Relaxed crystal structures

TiS2 (Fd-3m), relaxed in r2SCAN+rVV10:
{"group": "Fd-3m", "origin": 2, "cell": {"a": 9.749}, "sites": [["Ti", "16c", 0, 0, 0], ["S", "32e", 0.2484, 0.2484, 0.2484]]}

ZrS2 (Fd-3m), relaxed in r2SCAN+rVV10:
{"group": "Fd-3m", "origin": 2, "cell": {"a": 10.39}, "sites": [["Zr", "16c", 0, 0, 0], ["S", "32e", 0.247, 0.247, 0.247]]}

TiS2 (Pnma), relaxed in r2SCAN+rVV10:
{"group": "Pbnm", "cell": {"a": 5.636, "b": 11.953, "c": 3.409}, "sites": [["Ti", "4c", -0.0174, 0.1222, 0.25], ["S", "4c", 0.2546, 0.2913, 0.25], ["S", "4c", 0.7585, 0.9542, 0.25]]}

TiS2 (Pnma), relaxed in r2SCAN+rVV10:
{"group": "Pbnm", "cell": {"a": 5.703, "b": 35.565, "c": 3.412}, "sites": [["Ti", "4c", -0.0017, 0.0415, 0.25], ["Ti", "4c", 0.0009, 0.8753, 0.25], ["Ti", "4c", 0.9815, 0.2072, 0.25], ["S", "4c", 0.2447, 0.0971, 0.25], ["S", "4c", 0.7541, 0.986, 0.25], ["S", "4c", 0.2476, 0.9309, 0.25], ["S", "4c", 0.7659, 0.8192, 0.25], ["S", "4c", 0.2604, 0.263, 0.25], ["S", "4c", 0.7485, 0.1518, 0.25]]}

HfS2 (Pnma), relaxed in r2SCAN+rVV10:
{"group": "Pbnm", "cell": {"a": 5.875, "b": 37.631, "c": 3.638}, "sites": [["Hf", "4c", -0.0008, 0.0418, 0.25], ["Hf", "4c", 0.0033, 0.8747, 0.25], ["Hf", "4c", 0.987, 0.209, 0.25], ["S", "4c", 0.2425, 0.0977, 0.25], ["S", "4c", 0.7558, 0.9859, 0.25], ["S", "4c", 0.2462, 0.9306, 0.25], ["S", "4c", 0.7674, 0.8182, 0.25], ["S", "4c", 0.2496, 0.2639, 0.25], ["S", "4c", 0.7511, 0.1526, 0.25]]}

TiS2 (C2/m), relaxed in r2SCAN+rVV10:
{"group": "C2/m", "cell": {"a": 16.604, "b": 3.411, "c": 17.935, "beta": 99.37}, "sites": [["Ti", "2a", 0, 0, 0], ["Ti", "4i", 0.4922, 0, 0.1631], ["Ti", "4i", 0.9835, 0, 0.3254], ["Ti", "4i", 0.665, 0, 0.5121], ["S", "4i", 0.5924, 0, 0.6261], ["S", "4i", 0.0962, 0, 0.7978], ["S", "4i", 0.5886, 0, 0.9621], ["S", "4i", 0.0807, 0, 0.1252], ["S", "4i", 0.572, 0, 0.2875], ["S", "4i", 0.078, 0, 0.4525], ["S", "4i", 0.7506, 0, 0.4182]]}

TiS2 (Pnma), relaxed in r2SCAN+rVV10:
{"group": "Pbnm", "cell": {"a": 5.721, "b": 70.994, "c": 3.412}, "sites": [["Ti", "4c", 0.0002, 0.0208, 0.25], ["Ti", "4c", -0.0002, 0.9376, 0.25], ["Ti", "4c", 0.0005, 0.104, 0.25], ["Ti", "4c", 0.0013, 0.8544, 0.25], ["Ti", "4c", 0.9993, 0.1873, 0.25], ["Ti", "4c", 0.0179, 0.7714, 0.25], ["S", "4c", 0.2457, 0.0485, 0.25], ["S", "4c", 0.7544, 0.9931, 0.25], ["S", "4c", 0.2454, 0.9653, 0.25], ["S", "4c", 0.7541, 0.9099, 0.25], ["S", "4c", 0.2451, 0.1318, 0.25], ["S", "4c", 0.7548, 0.0763, 0.25], ["S", "4c", 0.2456, 0.8822, 0.25], ["S", "4c", 0.7557, 0.8265, 0.25], ["S", "4c", 0.2339, 0.2154, 0.25], ["S", "4c", 0.7534, 0.1594, 0.25], ["S", "4c", 0.2505, 0.7992, 0.25], ["S", "4c", 0.7381, 0.7435, 0.25]]}

TiS2 (C2/m), relaxed in r2SCAN+rVV10:
{"group": "C2/m", "cell": {"a": 17.487, "b": 3.411, "c": 54.369, "beta": 94.17}, "sites": [["Ti", "4i", 0.1921, 0, 0.0184], ["Ti", "4i", 0.5763, 0, 0.0551], ["Ti", "4i", 0.9605, 0, 0.0918], ["Ti", "4i", 0.3448, 0, 0.1286], ["Ti", "4i", 0.729, 0, 0.1653], ["Ti", "4i", 0.1131, 0, 0.202], ["Ti", "4i", 0.4971, 0, 0.2387], ["Ti", "4i", 0.8807, 0, 0.2753], ["Ti", "4i", 0.2646, 0, 0.3119], ["Ti", "4i", 0.6541, 0, 0.3504], ["Ti", "4i", 0.0611, 0, 0.3939], ["Ti", "4i", 0.5016, 0, 0.4441], ["Ti", "4i", 0.1657, 0, 0.5045], ["S", "4i", 0.1734, 0, 0.062], ["S", "4i", 0.2108, 0, 0.9747], ["S", "4i", 0.5577, 0, 0.0987], ["S", "4i", 0.595, 0, 0.0115], ["S", "4i", 0.9419, 0, 0.1355], ["S", "4i", 0.9792, 0, 0.0482], ["S", "4i", 0.3261, 0, 0.1722], ["S", "4i", 0.3634, 0, 0.0849], ["S", "4i", 0.7103, 0, 0.2089], ["S", "4i", 0.7476, 0, 0.1217], ["S", "4i", 0.0942, 0, 0.2457], ["S", "4i", 0.1319, 0, 0.1584], ["S", "4i", 0.4779, 0, 0.2823], ["S", "4i", 0.5161, 0, 0.1951], ["S", "4i", 0.8623, 0, 0.3188], ["S", "4i", 0.9002, 0, 0.2317], ["S", "4i", 0.2527, 0, 0.3556], ["S", "4i", 0.2836, 0, 0.2683], ["S", "4i", 0.6601, 0, 0.3946], ["S", "4i", 0.6666, 0, 0.3065], ["S", "4i", 0.0945, 0, 0.4372], ["S", "4i", 0.055, 0, 0.3492], ["S", "4i", 0.5846, 0, 0.4864], ["S", "4i", 0.4656, 0, 0.4004], ["S", "4i", 0.9201, 0, 0.4581], ["S", "4i", 0.2585, 0, 0.4737]]}

ZrS2 (C2/m), relaxed in r2SCAN+rVV10:
{"group": "C2/m", "cell": {"a": 18.467, "b": 3.68, "c": 84.158, "beta": 138.49}, "sites": [["Zr", "4i", 0.2472, 0, 0.0184], ["Zr", "4i", 0.7415, 0, 0.0552], ["Zr", "4i", 0.2359, 0, 0.092], ["Zr", "4i", 0.7302, 0, 0.1288], ["Zr", "4i", 0.2246, 0, 0.1657], ["Zr", "4i", 0.7191, 0, 0.2025], ["Zr", "4i", 0.2136, 0, 0.2394], ["Zr", "4i", 0.7073, 0, 0.2761], ["Zr", "4i", 0.1996, 0, 0.3126], ["Zr", "4i", 0.6988, 0, 0.3503], ["Zr", "4i", 0.2297, 0, 0.3931], ["Zr", "4i", 0.8299, 0, 0.4452], ["Zr", "4i", 0.6828, 0, 0.5059], ["S", "4i", 0.361, 0, 0.0627], ["S", "4i", 0.1333, 0, 0.9741], ["S", "4i", 0.8554, 0, 0.0995], ["S", "4i", 0.6277, 0, 0.0109], ["S", "4i", 0.3497, 0, 0.1363], ["S", "4i", 0.122, 0, 0.0477], ["S", "4i", 0.8441, 0, 0.1731], ["S", "4i", 0.6164, 0, 0.0845], ["S", "4i", 0.3385, 0, 0.2099], ["S", "4i", 0.1107, 0, 0.1214], ["S", "4i", 0.8331, 0, 0.2468], ["S", "4i", 0.6051, 0, 0.1582], ["S", "4i", 0.3272, 0, 0.2837], ["S", "4i", 0.0997, 0, 0.195], ["S", "4i", 0.8201, 0, 0.3202], ["S", "4i", 0.594, 0, 0.2318], ["S", "4i", 0.3162, 0, 0.3568], ["S", "4i", 0.0872, 0, 0.2683], ["S", "4i", 0.8342, 0, 0.3952], ["S", "4i", 0.5816, 0, 0.3057], ["S", "4i", 0.3982, 0, 0.4381], ["S", "4i", 0.0915, 0, 0.3473], ["S", "4i", 0.0424, 0, 0.4872], ["S", "4i", 0.6547, 0, 0.3992], ["S", "4i", 0.2778, 0, 0.4563], ["S", "4i", 0.674, 0, 0.4737]]}

ZrS2 (Pnma), relaxed in r2SCAN+rVV10:
{"group": "Pbnm", "cell": {"a": 5.866, "b": 76.295, "c": 3.677}, "sites": [["Zr", "4c", 0.0003, 0.0208, 0.25], ["Zr", "4c", -0.0008, 0.9375, 0.25], ["Zr", "4c", 0.0012, 0.1042, 0.25], ["Zr", "4c", -0.0006, 0.8541, 0.25], ["Zr", "4c", 0.9985, 0.1877, 0.25], ["Zr", "4c", 0.0171, 0.7706, 0.25], ["S", "4c", 0.2465, 0.0486, 0.25], ["S", "4c", 0.754, 0.9931, 0.25], ["S", "4c", 0.2454, 0.9652, 0.25], ["S", "4c", 0.753, 0.9097, 0.25], ["S", "4c", 0.2468, 0.1321, 0.25], ["S", "4c", 0.7551, 0.0765, 0.25], ["S", "4c", 0.2448, 0.8819, 0.25], ["S", "4c", 0.7548, 0.8261, 0.25], ["S", "4c", 0.2323, 0.216, 0.25], ["S", "4c", 0.754, 0.1597, 0.25], ["S", "4c", 0.2505, 0.7988, 0.25], ["S", "4c", 0.756, 0.7429, 0.25]]}
